Relaxed structures from a DFT study of an adlayer of NO on Rh(211)

They can include metastable forms and reference structures, such as a clean host or a free molecule. Learned potentials proposed many of the starting structures, and made any amorphous part.

A slab (N6O6Rh72), relaxed in rev-vdW-DF2 with the first 36 atoms held:
84
Lattice="10.4379 0 0 -2.0876 10.227 0 0 0 25" pbc="T T F"
Rh 9.394 0.852 6
Rh 7.307 2.557 6
Rh 5.219 4.261 6
Rh 3.131 5.966 6
Rh 1.044 7.67 6
Rh -1.044 9.375 6
Rh 3.479 0 6.778
Rh 1.392 1.704 6.778
Rh -0.696 3.409 6.778
Rh 7.654 5.114 6.778
Rh 5.567 6.818 6.778
Rh 3.479 8.522 6.778
Rh 5.915 0.852 7.556
Rh 3.827 2.557 7.556
Rh 1.74 4.261 7.556
Rh -0.348 5.966 7.556
Rh 8.002 7.67 7.556
Rh 5.915 9.375 7.556
Rh 0 0 8.334
Rh 8.35 1.704 8.334
Rh 6.263 3.409 8.334
Rh 4.175 5.114 8.334
Rh 2.088 6.818 8.334
Rh 0 8.522 8.334
Rh 2.436 0.852 9.112
Rh 0.348 2.557 9.112
Rh 8.698 4.261 9.112
Rh 6.611 5.966 9.112
Rh 4.523 7.67 9.112
Rh 2.436 9.375 9.112
Rh 6.959 0 9.89
Rh 4.871 1.704 9.89
Rh 2.783 3.409 9.89
Rh 0.696 5.114 9.89
Rh -1.392 6.818 9.89
Rh 6.959 8.522 9.89
Rh 9.377 0.831 10.638
Rh 7.29 2.536 10.647
Rh 5.202 4.24 10.638
Rh 3.115 5.945 10.648
Rh 1.027 7.649 10.638
Rh -1.06 9.354 10.647
Rh 1.386 1.695 11.407
Rh 9.734 3.402 11.407
Rh 7.649 5.104 11.407
Rh 5.559 6.811 11.407
Rh 3.474 8.513 11.407
Rh 1.384 10.22 11.407
Rh 5.919 0.857 12.229
Rh 3.83 2.559 12.213
Rh 1.744 4.266 12.229
Rh -0.346 5.968 12.213
Rh 8.007 7.675 12.23
Rh 5.917 9.377 12.213
Rh 0 0.014 12.992
Rh 8.364 1.707 12.992
Rh 6.262 3.423 12.992
Rh 4.189 5.116 12.992
Rh 2.087 6.832 12.992
Rh 0.014 8.525 12.992
Rh 2.416 0.829 13.672
Rh 0.325 2.529 13.682
Rh 8.679 4.238 13.672
Rh 6.588 5.938 13.682
Rh 4.504 7.647 13.673
Rh 2.413 9.347 13.683
Rh 6.982 0.021 14.617
Rh 4.887 1.731 14.617
Rh 2.807 3.43 14.617
Rh 0.712 5.14 14.617
Rh -1.369 6.839 14.617
Rh 6.975 8.549 14.617
N 6.348 1.382 15.844
N 2.173 4.791 15.844
N 8.435 8.2 15.845
N 3.759 2.474 16.012
N -0.415 5.882 16.012
N 5.848 9.292 16.012
O 6.674 1.782 16.91
O 2.499 5.191 16.91
O -1.677 8.6 16.911
O 3.716 2.42 17.194
O -0.459 5.829 17.195
O 5.804 9.239 17.195

A slab (N8O8Rh72), relaxed in rev-vdW-DF2 with the first 36 atoms held:
88
Lattice="10.4379 0 0 -2.0876 10.227 0 0 0 25" pbc="T T F"
Rh 9.394 0.852 6
Rh 7.307 2.557 6
Rh 5.219 4.261 6
Rh 3.131 5.966 6
Rh 1.044 7.67 6
Rh -1.044 9.375 6
Rh 3.479 0 6.778
Rh 1.392 1.704 6.778
Rh -0.696 3.409 6.778
Rh 7.654 5.114 6.778
Rh 5.567 6.818 6.778
Rh 3.479 8.523 6.778
Rh 5.915 0.852 7.556
Rh 3.827 2.557 7.556
Rh 1.74 4.261 7.556
Rh -0.348 5.966 7.556
Rh 8.002 7.67 7.556
Rh 5.915 9.375 7.556
Rh 0 0 8.334
Rh 8.35 1.704 8.334
Rh 6.263 3.409 8.334
Rh 4.175 5.114 8.334
Rh 2.088 6.818 8.334
Rh 0 8.523 8.334
Rh 2.436 0.852 9.112
Rh 0.348 2.557 9.112
Rh 8.698 4.261 9.112
Rh 6.611 5.966 9.112
Rh 4.523 7.67 9.112
Rh 2.436 9.375 9.112
Rh 6.959 0 9.89
Rh 4.871 1.704 9.89
Rh 2.783 3.409 9.89
Rh 0.696 5.114 9.89
Rh -1.392 6.818 9.89
Rh 6.959 8.523 9.89
Rh 7.3 2.546 10.632
Rh 5.209 4.248 10.632
Rh 9.388 0.839 10.652
Rh 3.116 5.959 10.655
Rh 1.037 7.652 10.651
Rh -1.059 9.359 10.655
Rh 1.387 1.689 11.404
Rh 9.737 3.401 11.416
Rh 7.653 5.105 11.42
Rh 5.549 6.809 11.401
Rh 3.476 8.522 11.402
Rh 1.38 10.21 11.408
Rh 5.913 0.852 12.226
Rh 3.82 2.552 12.218
Rh 1.745 4.254 12.214
Rh -0.337 5.968 12.198
Rh 7.992 7.675 12.211
Rh 5.91 9.376 12.227
Rh 8.331 1.725 12.96
Rh 6.268 3.421 12.976
Rh 4.198 5.088 12.971
Rh -0.001 8.502 12.968
Rh 2.057 6.795 13.107
Rh 8.327 10.183 13.103
Rh 0.329 2.509 13.741
Rh 6.544 5.939 13.676
Rh 4.517 7.634 13.748
Rh 2.464 0.829 13.756
Rh 8.657 4.215 13.778
Rh 2.413 9.382 13.757
Rh 0.667 5.054 14.549
Rh 9.008 6.806 14.537
Rh 7.032 0.088 14.629
Rh 4.939 1.792 14.636
Rh 2.851 3.513 14.647
Rh 6.944 8.484 14.66
N 0.727 0.845 14.783
N 2.799 7.693 14.791
N 9.317 5.049 15.53
N 6.446 1.49 15.831
O 0.538 0.627 15.959
N 3.939 2.708 16.031
N 1.818 4.533 15.992
O 2.617 7.48 15.967
N 8.271 7.822 15.982
N 5.891 9.364 16.037
O 9.009 4.696 16.64
O 6.82 1.934 16.86
O 3.986 2.732 17.213
O 1.833 4.642 17.168
O 8.413 7.902 17.151
O 5.843 9.347 17.218

A slab (N8O8Rh72), relaxed in rev-vdW-DF2 with the first 36 atoms held:
88
Lattice="10.4379 0 0 -2.0876 10.227 0 0 0 25" pbc="T T F"
Rh 9.394 0.852 6
Rh 7.307 2.557 6
Rh 5.219 4.261 6
Rh 3.131 5.966 6
Rh 1.044 7.67 6
Rh -1.044 9.375 6
Rh 3.479 0 6.778
Rh 1.392 1.704 6.778
Rh -0.696 3.409 6.778
Rh 7.654 5.114 6.778
Rh 5.567 6.818 6.778
Rh 3.479 8.523 6.778
Rh 5.915 0.852 7.556
Rh 3.827 2.557 7.556
Rh 1.74 4.261 7.556
Rh -0.348 5.966 7.556
Rh 8.002 7.67 7.556
Rh 5.915 9.375 7.556
Rh 0 0 8.334
Rh 8.35 1.704 8.334
Rh 6.263 3.409 8.334
Rh 4.175 5.114 8.334
Rh 2.088 6.818 8.334
Rh 0 8.523 8.334
Rh 2.436 0.852 9.112
Rh 0.348 2.557 9.112
Rh 8.698 4.261 9.112
Rh 6.611 5.966 9.112
Rh 4.523 7.67 9.112
Rh 2.436 9.375 9.112
Rh 6.959 0 9.89
Rh 4.871 1.704 9.89
Rh 2.783 3.409 9.89
Rh 0.696 5.114 9.89
Rh -1.392 6.818 9.89
Rh 6.959 8.523 9.89
Rh 7.296 2.544 10.632
Rh 1.033 7.658 10.632
Rh 9.388 0.845 10.656
Rh 5.213 4.254 10.656
Rh 3.126 5.959 10.656
Rh -1.05 9.368 10.656
Rh 1.385 1.697 11.395
Rh 9.736 3.403 11.419
Rh 7.65 5.107 11.419
Rh 5.561 6.81 11.395
Rh 3.474 8.517 11.419
Rh 1.387 10.22 11.419
Rh 5.919 0.858 12.2
Rh 3.818 2.561 12.215
Rh 1.746 4.253 12.215
Rh -0.343 5.971 12.2
Rh 7.993 7.675 12.215
Rh 5.921 9.367 12.215
Rh 8.313 1.724 12.985
Rh 6.289 3.377 12.985
Rh 2.051 6.838 12.985
Rh 0.026 8.49 12.985
Rh 4.149 5.081 13.096
Rh 8.324 10.195 13.096
Rh 2.405 0.819 13.745
Rh 0.321 2.52 13.745
Rh 6.58 5.932 13.745
Rh 4.496 7.634 13.745
Rh 8.674 4.232 13.781
Rh 2.412 9.346 13.781
Rh 4.854 1.721 14.551
Rh 0.715 5.1 14.551
Rh 9.029 6.834 14.551
Rh 4.89 10.213 14.551
Rh 2.813 3.445 14.657
Rh 6.988 8.559 14.657
N 0.702 0.86 14.796
N 4.878 5.974 14.797
N 9.366 5.08 15.53
N 3.104 10.193 15.53
O 0.523 0.639 15.972
N 4.068 2.71 15.999
N 1.841 4.527 15.999
O 4.698 5.754 15.972
N 8.243 7.824 15.999
N 6.016 9.641 15.999
O 9.066 4.712 16.637
O 2.804 9.826 16.637
O 4.176 2.762 17.173
O 1.869 4.643 17.173
O 8.352 7.875 17.173
O 6.044 9.756 17.173

A slab (N8O8Rh72), relaxed in rev-vdW-DF2 with the first 36 atoms held:
88
Lattice="10.4379 0 0 -2.0876 10.227 0 0 0 25" pbc="T T F"
Rh 9.394 0.852 6
Rh 7.307 2.557 6
Rh 5.219 4.261 6
Rh 3.131 5.966 6
Rh 1.044 7.67 6
Rh -1.044 9.375 6
Rh 3.479 0 6.778
Rh 1.392 1.704 6.778
Rh -0.696 3.409 6.778
Rh 7.654 5.114 6.778
Rh 5.567 6.818 6.778
Rh 3.479 8.523 6.778
Rh 5.915 0.852 7.556
Rh 3.827 2.557 7.556
Rh 1.74 4.261 7.556
Rh -0.348 5.966 7.556
Rh 8.002 7.67 7.556
Rh 5.915 9.375 7.556
Rh 0 0 8.334
Rh 8.35 1.704 8.334
Rh 6.263 3.409 8.334
Rh 4.175 5.114 8.334
Rh 2.088 6.818 8.334
Rh 0 8.523 8.334
Rh 2.436 0.852 9.112
Rh 0.348 2.557 9.112
Rh 8.698 4.261 9.112
Rh 6.611 5.966 9.112
Rh 4.523 7.67 9.112
Rh 2.436 9.375 9.112
Rh 6.959 0 9.89
Rh 4.871 1.704 9.89
Rh 2.783 3.409 9.89
Rh 0.696 5.114 9.89
Rh -1.392 6.818 9.89
Rh 6.959 8.523 9.89
Rh 7.296 2.544 10.632
Rh 5.21 4.253 10.632
Rh 9.39 0.836 10.654
Rh 3.119 5.957 10.652
Rh 1.031 7.652 10.655
Rh -1.06 9.365 10.651
Rh 1.392 1.701 11.402
Rh 9.737 3.39 11.401
Rh 7.647 5.11 11.419
Rh 5.56 6.811 11.416
Rh 3.465 8.515 11.404
Rh 1.378 10.212 11.408
Rh 5.912 0.844 12.219
Rh 3.827 2.555 12.226
Rh 1.741 4.257 12.227
Rh -0.341 5.956 12.211
Rh 8.003 7.682 12.198
Rh 5.907 9.379 12.214
Rh 8.321 1.722 12.971
Rh 6.273 3.417 12.976
Rh 4.199 5.098 12.96
Rh -0.02 8.518 12.968
Rh 2.05 6.786 13.103
Rh 8.334 10.192 13.107
Rh 0.314 2.544 13.748
Rh 8.685 4.19 13.676
Rh 4.48 7.642 13.741
Rh 2.447 0.831 13.757
Rh 6.574 5.916 13.778
Rh 2.406 9.398 13.757
Rh 9.042 6.779 14.537
Rh 6.906 8.482 14.549
Rh 7.047 0.089 14.647
Rh 4.944 1.791 14.637
Rh 2.854 3.498 14.629
Rh 0.661 5.091 14.66
N 0.715 0.872 14.791
N 2.771 7.7 14.783
N 7.259 6.729 15.53
N 4.345 3.208 15.831
O 0.542 0.65 15.967
N 6.059 1.015 16.03
N 1.731 4.232 16.036
N -0.252 6.261 15.981
O 2.597 7.47 15.959
N 6.161 9.5 15.994
O 6.975 6.356 16.64
O 4.704 3.667 16.859
O 6.091 1.085 17.211
O 1.722 4.178 17.217
O -0.201 6.418 17.151
O 6.259 9.529 17.17

A slab (N8O8Rh72), relaxed in rev-vdW-DF2 with the first 36 atoms held:
88
Lattice="10.4379 0 0 -2.0876 10.227 0 0 0 25" pbc="T T F"
Rh 9.394 0.852 6
Rh 7.307 2.557 6
Rh 5.219 4.261 6
Rh 3.131 5.966 6
Rh 1.044 7.67 6
Rh -1.044 9.375 6
Rh 3.479 0 6.778
Rh 1.392 1.704 6.778
Rh -0.696 3.409 6.778
Rh 7.654 5.114 6.778
Rh 5.567 6.818 6.778
Rh 3.479 8.522 6.778
Rh 5.915 0.852 7.556
Rh 3.827 2.557 7.556
Rh 1.74 4.261 7.556
Rh -0.348 5.966 7.556
Rh 8.002 7.67 7.556
Rh 5.915 9.375 7.556
Rh 0 0 8.334
Rh 8.35 1.704 8.334
Rh 6.263 3.409 8.334
Rh 4.175 5.114 8.334
Rh 2.088 6.818 8.334
Rh 0 8.522 8.334
Rh 2.436 0.852 9.112
Rh 0.348 2.557 9.112
Rh 8.698 4.261 9.112
Rh 6.611 5.966 9.112
Rh 4.523 7.67 9.112
Rh 2.436 9.375 9.112
Rh 6.959 0 9.89
Rh 4.871 1.704 9.89
Rh 2.783 3.409 9.89
Rh 0.696 5.114 9.89
Rh -1.392 6.818 9.89
Rh 6.959 8.522 9.89
Rh 9.388 0.836 10.65
Rh 7.297 2.543 10.63
Rh 5.207 4.249 10.629
Rh 3.117 5.956 10.65
Rh 1.032 7.648 10.655
Rh -1.063 9.359 10.655
Rh 1.386 1.695 11.405
Rh 9.738 3.395 11.402
Rh 7.648 5.105 11.408
Rh 5.554 6.811 11.402
Rh 3.472 8.514 11.405
Rh 1.375 10.207 11.411
Rh 5.908 0.847 12.216
Rh 3.824 2.549 12.216
Rh 1.744 4.261 12.218
Rh -0.346 5.965 12.229
Rh 8.001 7.672 12.23
Rh 5.914 9.379 12.218
Rh 8.327 1.727 12.962
Rh 6.277 3.426 12.976
Rh 4.202 5.094 12.962
Rh -0.003 8.519 12.962
Rh 2.062 6.785 13.103
Rh 8.324 10.196 13.103
Rh 0.307 2.544 13.737
Rh 8.665 4.234 13.68
Rh 6.59 5.928 13.68
Rh 4.519 7.628 13.737
Rh 2.457 0.83 13.76
Rh 2.41 9.391 13.76
Rh 7.013 0.08 14.61
Rh 4.971 1.827 14.645
Rh 2.851 3.478 14.61
Rh 0.653 5.072 14.634
Rh -1.364 6.851 14.643
Rh 6.926 8.472 14.634
N 0.714 0.872 14.778
N 2.8 7.692 14.778
N 6.399 1.391 15.889
N 4.258 3.138 15.889
O 0.523 0.662 15.956
N 1.63 4.06 15.992
N -0.159 6.17 16.006
O 2.634 7.462 15.956
N 8.162 7.893 16.007
N 5.739 9.227 15.992
O 6.752 1.75 16.959
O 4.537 3.555 16.96
O 1.529 3.878 17.156
O -0.016 6.306 17.17
O 8.265 8.057 17.172
O 5.582 9.093 17.156

A slab (N8O8Rh72), relaxed in rev-vdW-DF2 with the first 36 atoms held:
88
Lattice="10.4379 0 0 -2.0876 10.227 0 0 0 25" pbc="T T F"
Rh 9.394 0.852 6
Rh 7.307 2.557 6
Rh 5.219 4.261 6
Rh 3.131 5.966 6
Rh 1.044 7.67 6
Rh -1.044 9.375 6
Rh 3.479 0 6.778
Rh 1.392 1.704 6.778
Rh -0.696 3.409 6.778
Rh 7.654 5.114 6.778
Rh 5.567 6.818 6.778
Rh 3.479 8.522 6.778
Rh 5.915 0.852 7.556
Rh 3.827 2.557 7.556
Rh 1.74 4.261 7.556
Rh -0.348 5.966 7.556
Rh 8.002 7.67 7.556
Rh 5.915 9.375 7.556
Rh 0 0 8.334
Rh 8.35 1.704 8.334
Rh 6.263 3.409 8.334
Rh 4.175 5.114 8.334
Rh 2.088 6.818 8.334
Rh 0 8.522 8.334
Rh 2.436 0.852 9.112
Rh 0.348 2.557 9.112
Rh 8.698 4.261 9.112
Rh 6.611 5.966 9.112
Rh 4.523 7.67 9.112
Rh 2.436 9.375 9.112
Rh 6.959 0 9.89
Rh 4.871 1.704 9.89
Rh 2.783 3.409 9.89
Rh 0.696 5.114 9.89
Rh -1.392 6.818 9.89
Rh 6.959 8.522 9.89
Rh 7.297 2.542 10.629
Rh 5.209 4.249 10.63
Rh 3.117 5.956 10.647
Rh 9.388 0.836 10.656
Rh 1.032 7.648 10.657
Rh -1.063 9.359 10.652
Rh 1.387 1.698 11.402
Rh 9.738 3.394 11.405
Rh 7.647 5.107 11.409
Rh 5.557 6.811 11.399
Rh 3.47 8.516 11.405
Rh 1.378 10.205 11.408
Rh 5.913 0.846 12.208
Rh 3.826 2.555 12.215
Rh 1.742 4.259 12.218
Rh -0.342 5.965 12.233
Rh 8.001 7.674 12.218
Rh 5.914 9.381 12.235
Rh 8.318 1.732 12.972
Rh 6.277 3.418 12.978
Rh 4.201 5.1 12.956
Rh -0.009 8.516 12.964
Rh 2.066 6.785 13.105
Rh 8.332 10.197 13.102
Rh 0.312 2.548 13.743
Rh 8.67 4.223 13.682
Rh 6.583 5.933 13.672
Rh 4.524 7.627 13.747
Rh 2.418 9.388 13.749
Rh 2.451 0.83 13.751
Rh 7.024 0.086 14.633
Rh 4.93 1.787 14.616
Rh 2.86 3.497 14.615
Rh 0.666 5.081 14.645
Rh 9.043 6.813 14.63
Rh 6.937 8.486 14.639
N 0.728 0.876 14.781
N 2.807 7.7 14.78
N 4.35 3.203 15.815
O 0.566 0.653 15.96
N 5.898 0.871 16.015
N 1.697 4.144 16.016
N -0.106 6.269 15.972
O 2.65 7.48 15.96
N 7.851 7.471 16.014
N 6.163 9.669 15.981
O 4.707 3.642 16.854
O 0.06 6.487 17.121
O 6.323 9.844 17.138
O 5.822 0.819 17.195
O 1.65 4.035 17.193
O 7.734 7.318 17.181

A slab (N10O10Rh72), relaxed in rev-vdW-DF2 with the first 36 atoms held:
92
Lattice="10.4379 0 0 -2.0876 10.227 0 0 0 25" pbc="T T F"
Rh 9.394 0.852 6
Rh 7.307 2.557 6
Rh 5.219 4.261 6
Rh 3.131 5.966 6
Rh 1.044 7.67 6
Rh -1.044 9.375 6
Rh 3.479 0 6.778
Rh 1.392 1.704 6.778
Rh -0.696 3.409 6.778
Rh 7.654 5.114 6.778
Rh 5.567 6.818 6.778
Rh 3.479 8.523 6.778
Rh 5.915 0.852 7.556
Rh 3.827 2.557 7.556
Rh 1.74 4.261 7.556
Rh -0.348 5.966 7.556
Rh 8.002 7.67 7.556
Rh 5.915 9.375 7.556
Rh 0 0 8.334
Rh 8.35 1.704 8.334
Rh 6.263 3.409 8.334
Rh 4.175 5.114 8.334
Rh 2.088 6.818 8.334
Rh 0 8.523 8.334
Rh 2.436 0.852 9.112
Rh 0.348 2.557 9.112
Rh 8.698 4.261 9.112
Rh 6.611 5.966 9.112
Rh 4.523 7.67 9.112
Rh 2.436 9.375 9.112
Rh 6.959 0 9.89
Rh 4.871 1.704 9.89
Rh 2.783 3.409 9.89
Rh 0.696 5.114 9.89
Rh -1.392 6.818 9.89
Rh 6.959 8.523 9.89
Rh 9.384 0.849 10.645
Rh 7.304 2.546 10.643
Rh 5.207 4.254 10.643
Rh -1.049 9.363 10.639
Rh 3.126 5.955 10.662
Rh 1.035 7.662 10.663
Rh 1.375 1.688 11.397
Rh 9.738 3.402 11.4
Rh 7.639 5.094 11.395
Rh 5.557 6.808 11.396
Rh 3.466 8.51 11.403
Rh 1.385 10.214 11.399
Rh 5.901 0.834 12.223
Rh 3.827 2.553 12.221
Rh 1.737 4.26 12.224
Rh -0.348 5.966 12.234
Rh 7.996 7.668 12.209
Rh 5.901 9.362 12.231
Rh 6.261 3.394 12.945
Rh 8.341 10.221 12.941
Rh 8.319 1.677 13.085
Rh 4.173 5.056 13.102
Rh 2.062 6.781 13.091
Rh -0.061 8.511 13.098
Rh 2.394 0.859 13.727
Rh 0.333 2.514 13.737
Rh 8.653 4.244 13.742
Rh 6.628 5.937 13.713
Rh 4.521 7.638 13.792
Rh 2.398 9.364 13.793
Rh 6.987 0.023 14.632
Rh 4.927 1.789 14.628
Rh 2.759 3.381 14.648
Rh 0.685 5.105 14.644
Rh 9.025 6.788 14.649
Rh 7.035 8.609 14.63
N 9.054 2.582 14.779
N 4.982 5.886 14.807
N 2.77 7.647 14.817
N 0.569 9.454 14.807
N 5.827 0.751 16.005
O 8.866 2.391 15.96
N 4.068 2.855 15.992
N 1.575 4.058 16.025
O 4.831 5.64 15.979
N -0.174 6.177 16.015
O 2.562 7.388 15.976
N 7.913 7.596 16.024
O 0.329 9.242 15.971
N 6.213 9.739 15.969
O 6.374 9.941 17.121
O 5.69 0.584 17.168
O 4.191 3.008 17.156
O 1.435 3.891 17.186
O -0.059 6.312 17.181
O 7.785 7.471 17.192

A slab (N10O10Rh72), relaxed in rev-vdW-DF2 with the first 36 atoms held:
92
Lattice="10.4379 0 0 -2.0876 10.227 0 0 0 25" pbc="T T F"
Rh 9.394 0.852 6
Rh 7.307 2.557 6
Rh 5.219 4.261 6
Rh 3.131 5.966 6
Rh 1.044 7.67 6
Rh -1.044 9.375 6
Rh 3.479 0 6.778
Rh 1.392 1.704 6.778
Rh -0.696 3.409 6.778
Rh 7.654 5.114 6.778
Rh 5.567 6.818 6.778
Rh 3.479 8.523 6.778
Rh 5.915 0.852 7.556
Rh 3.827 2.557 7.556
Rh 1.74 4.261 7.556
Rh -0.348 5.966 7.556
Rh 8.002 7.67 7.556
Rh 5.915 9.375 7.556
Rh 0 0 8.334
Rh 8.35 1.704 8.334
Rh 6.263 3.409 8.334
Rh 4.175 5.114 8.334
Rh 2.088 6.818 8.334
Rh 0 8.523 8.334
Rh 2.436 0.852 9.112
Rh 0.348 2.557 9.112
Rh 8.698 4.261 9.112
Rh 6.611 5.966 9.112
Rh 4.523 7.67 9.112
Rh 2.436 9.375 9.112
Rh 6.959 0 9.89
Rh 4.871 1.704 9.89
Rh 2.783 3.409 9.89
Rh 0.696 5.114 9.89
Rh -1.392 6.818 9.89
Rh 6.959 8.523 9.89
Rh 7.302 2.543 10.643
Rh 5.208 4.253 10.64
Rh 1.038 7.657 10.64
Rh -1.057 9.368 10.643
Rh 9.388 0.845 10.668
Rh 3.127 5.96 10.668
Rh 1.384 1.697 11.395
Rh 9.736 3.4 11.395
Rh 7.638 5.092 11.4
Rh 5.557 6.811 11.399
Rh 3.475 8.512 11.399
Rh 1.374 10.206 11.4
Rh 5.913 0.845 12.22
Rh 3.82 2.551 12.212
Rh 1.732 4.252 12.242
Rh -0.352 5.957 12.212
Rh 7.995 7.667 12.22
Rh 5.904 9.362 12.232
Rh 6.252 3.398 12.95
Rh -0.009 8.51 12.95
Rh 8.301 1.689 13.094
Rh 4.177 5.055 13.091
Rh 2.03 6.808 13.091
Rh 8.345 10.176 13.094
Rh 2.447 0.824 13.727
Rh 8.668 4.267 13.727
Rh 6.62 5.93 13.738
Rh 2.399 9.376 13.738
Rh 0.317 2.519 13.783
Rh 4.483 7.622 13.793
Rh 6.953 0.007 14.633
Rh 4.905 1.743 14.634
Rh 2.793 3.417 14.638
Rh 0.702 5.124 14.638
Rh -1.361 6.859 14.634
Rh 6.967 8.518 14.633
N 0.777 0.79 14.805
N 8.969 2.624 14.805
N 4.95 5.878 14.806
N 2.682 7.73 14.806
O 0.619 0.557 15.979
N 6.168 1.155 15.986
O 8.772 2.422 15.979
N 3.766 2.464 16.023
N 1.925 4.488 16.005
O 4.789 5.613 15.973
N -0.426 5.888 16.024
O 2.454 7.519 15.973
N 8.248 7.979 15.985
N 5.722 9.138 15.996
O 6.306 1.311 17.147
O 8.374 8.145 17.147
O 5.551 8.929 17.146
O 3.66 2.327 17.192
O 2.045 4.635 17.168
O -0.538 5.758 17.193

A slab (N10O10Rh72), relaxed in rev-vdW-DF2 with the first 36 atoms held:
92
Lattice="10.4379 0 0 -2.0876 10.227 0 0 0 25" pbc="T T F"
Rh 9.394 0.852 6
Rh 7.307 2.557 6
Rh 5.219 4.261 6
Rh 3.131 5.966 6
Rh 1.044 7.67 6
Rh -1.044 9.375 6
Rh 3.479 0 6.778
Rh 1.392 1.704 6.778
Rh -0.696 3.409 6.778
Rh 7.654 5.114 6.778
Rh 5.567 6.818 6.778
Rh 3.479 8.523 6.778
Rh 5.915 0.852 7.556
Rh 3.827 2.557 7.556
Rh 1.74 4.261 7.556
Rh -0.348 5.966 7.556
Rh 8.002 7.67 7.556
Rh 5.915 9.375 7.556
Rh 0 0 8.334
Rh 8.35 1.704 8.334
Rh 6.263 3.409 8.334
Rh 4.175 5.114 8.334
Rh 2.088 6.818 8.334
Rh 0 8.523 8.334
Rh 2.436 0.852 9.112
Rh 0.348 2.557 9.112
Rh 8.698 4.261 9.112
Rh 6.611 5.966 9.112
Rh 4.523 7.67 9.112
Rh 2.436 9.375 9.112
Rh 6.959 0 9.89
Rh 4.871 1.704 9.89
Rh 2.783 3.409 9.89
Rh 0.696 5.114 9.89
Rh -1.392 6.818 9.89
Rh 6.959 8.523 9.89
Rh 9.389 0.838 10.643
Rh 7.293 2.549 10.643
Rh 3.127 5.951 10.643
Rh 1.03 7.663 10.643
Rh 5.214 4.256 10.667
Rh -1.048 9.369 10.667
Rh 1.387 1.694 11.397
Rh 9.724 3.387 11.4
Rh 7.646 5.106 11.397
Rh 5.562 6.808 11.397
Rh 3.461 8.5 11.4
Rh 1.383 10.22 11.397
Rh 5.907 0.845 12.22
Rh 3.82 2.547 12.23
Rh 1.734 4.252 12.22
Rh -0.356 5.958 12.22
Rh 7.995 7.661 12.23
Rh 5.909 9.366 12.22
Rh 8.344 1.696 12.948
Rh 2.081 6.81 12.948
Rh 6.258 3.355 13.091
Rh 4.123 5.098 13.091
Rh -0.005 8.469 13.091
Rh 8.299 10.212 13.091
Rh 0.311 2.566 13.74
Rh 8.715 4.226 13.74
Rh 4.486 7.68 13.74
Rh 2.452 9.34 13.74
Rh 2.4 0.808 13.776
Rh 6.575 5.922 13.776
Rh 7.014 0.067 14.648
Rh 4.878 1.693 14.628
Rh 2.771 3.413 14.628
Rh 0.751 5.181 14.648
Rh -1.385 6.806 14.628
Rh 6.946 8.527 14.628
N 0.606 0.912 14.801
N 7.036 4.185 14.801
N 4.781 6.026 14.801
N 0.773 9.299 14.801
O 0.408 0.7 15.973
N 6.103 1.109 16.01
N 3.605 2.284 15.978
O 6.867 3.949 15.973
N 1.953 4.497 16.011
O 4.584 5.814 15.973
N -0.16 6.222 16.01
N 7.779 7.396 15.977
O 0.604 9.063 15.973
N 6.128 9.61 16.011
O 3.405 2.039 17.116
O 7.578 7.15 17.115
O 6.181 1.247 17.18
O 2.072 4.6 17.18
O -0.083 6.36 17.18
O 6.247 9.713 17.18

A slab (N10O10Rh72), relaxed in rev-vdW-DF2 with the first 36 atoms held:
92
Lattice="10.4379 0 0 -2.0876 10.227 0 0 0 25" pbc="T T F"
Rh 9.394 0.852 6
Rh 7.307 2.557 6
Rh 5.219 4.261 6
Rh 3.131 5.966 6
Rh 1.044 7.67 6
Rh -1.044 9.375 6
Rh 3.479 0 6.778
Rh 1.392 1.704 6.778
Rh -0.696 3.409 6.778
Rh 7.654 5.114 6.778
Rh 5.567 6.818 6.778
Rh 3.479 8.522 6.778
Rh 5.915 0.852 7.556
Rh 3.827 2.557 7.556
Rh 1.74 4.261 7.556
Rh -0.348 5.966 7.556
Rh 8.002 7.67 7.556
Rh 5.915 9.375 7.556
Rh 0 0 8.334
Rh 8.35 1.704 8.334
Rh 6.263 3.409 8.334
Rh 4.175 5.114 8.334
Rh 2.088 6.818 8.334
Rh 0 8.522 8.334
Rh 2.436 0.852 9.112
Rh 0.348 2.557 9.112
Rh 8.698 4.261 9.112
Rh 6.611 5.966 9.112
Rh 4.523 7.67 9.112
Rh 2.436 9.375 9.112
Rh 6.959 0 9.89
Rh 4.871 1.704 9.89
Rh 2.783 3.409 9.89
Rh 0.696 5.114 9.89
Rh -1.392 6.818 9.89
Rh 6.959 8.522 9.89
Rh 9.384 0.848 10.644
Rh 7.306 2.546 10.645
Rh 5.209 4.253 10.639
Rh -1.049 9.362 10.643
Rh 3.125 5.955 10.664
Rh 1.034 7.662 10.663
Rh 1.375 1.685 11.395
Rh 9.736 3.404 11.4
Rh 7.642 5.094 11.397
Rh 5.556 6.808 11.399
Rh 3.47 8.507 11.403
Rh 1.384 10.215 11.396
Rh 5.905 0.836 12.23
Rh 3.826 2.55 12.208
Rh 1.74 4.261 12.234
Rh -0.349 5.963 12.224
Rh 7.998 7.669 12.22
Rh 5.899 9.357 12.223
Rh 6.259 3.398 12.942
Rh 8.336 10.223 12.945
Rh 8.329 1.668 13.085
Rh 4.176 5.05 13.098
Rh 2.056 6.784 13.091
Rh -0.056 8.508 13.102
Rh 2.404 0.863 13.713
Rh 0.34 2.509 13.742
Rh 8.659 4.237 13.737
Rh 6.626 5.926 13.727
Rh 4.52 7.63 13.794
Rh 2.404 9.366 13.792
Rh 6.975 0.032 14.632
Rh 4.939 1.794 14.627
Rh 2.757 3.381 14.648
Rh 0.69 5.101 14.644
Rh 9.024 6.788 14.648
Rh 7.029 8.594 14.628
N 9.07 2.57 14.78
N 4.974 5.858 14.807
N 2.764 7.652 14.818
N 0.596 9.467 14.808
N 6.212 1.219 15.967
O 8.921 2.347 15.961
N 3.768 2.447 16.022
N 1.914 4.475 16.014
O 4.815 5.579 15.971
N -0.509 5.769 16.026
O 2.552 7.397 15.977
N 8.248 7.968 15.992
O 0.385 9.27 15.979
N 5.838 9.274 16.007
O 6.377 1.42 17.119
O 3.666 2.289 17.188
O 2.026 4.616 17.179
O -0.642 5.604 17.188
O 8.374 8.12 17.155
O 5.705 9.112 17.17
